Relaxed crystal structures

Ba2CuReO6 (Imm2), no spin, relaxed in r2SCAN:
{"group": "Imm2", "cell": {"a": 5.924, "b": 7.78, "c": 5.967}, "sites": [["Ba", "4d", 0, 0.2515, 0.503], ["Cu", "2a", 0, 0, 0.0476], ["Re", "2b", 0, 0.5, -0.0068], ["O", "4d", 0, 0.258, 0.9771], ["O", "4c", 0.2733, 0, 0.2586], ["O", "4c", 0.2741, 0, 0.7078]]}

Ba2CuReO6 (C2/c), no spin, relaxed in r2SCAN:
{"group": "C2/c", "cell": {"a": 9.785, "b": 5.953, "c": 11.831, "beta": 127.19}, "sites": [["Ba", "8f", 0.251, 0.5113, 0.3752], ["Cu", "4e", 0, 0.0483, 0.25], ["Re", "4b", 0, 0.5, 0], ["O", "8f", 0.258, 0.9891, 0.3763], ["O", "8f", 0.0073, 0.2743, 0.3899], ["O", "8f", 0.998, 0.7234, 0.3868]]}

Ba2CuReO6 (P63mc), no spin, relaxed in r2SCAN:
{"group": "P6_3mc", "cell": {"a": 5.809, "c": 9.554}, "sites": [["Ba", "2a", 0, 0, 0.99], ["Ba", "2b", "1/3", "2/3", 0.2193], ["Cu", "2b", "1/3", "2/3", 0.5498], ["Re", "2b", "1/3", "2/3", 0.8528], ["O", "6c", 0.1785, 0.8215, 0.7476], ["O", "6c", 0.4847, 0.5153, 0.9768]]}

Ba2BiCuO6 (Fm-3m), relaxed in r2SCAN:
{"group": "Fm-3m", "cell": {"a": 8.22}, "sites": [["Ba", "8c", 0.25, 0.25, 0.25], ["Cu", "4a", 0, 0, 0], ["Bi", "4b", 0.5, 0.5, 0.5], ["O", "24e", 0.2431, 0, 0]]}

Ba2CuRuO6 (I4/mmm), relaxed in r2SCAN:
{"group": "I4/mmm", "cell": {"a": 5.525, "c": 8.6}, "sites": [["Ba", "4d", 0, 0.5, 0.25], ["Cu", "2a", 0, 0, 0], ["Ru", "2b", 0, 0, 0.5], ["O", "4e", 0, 0, 0.2782], ["O", "8h", 0.2521, 0.2521, 0]]}
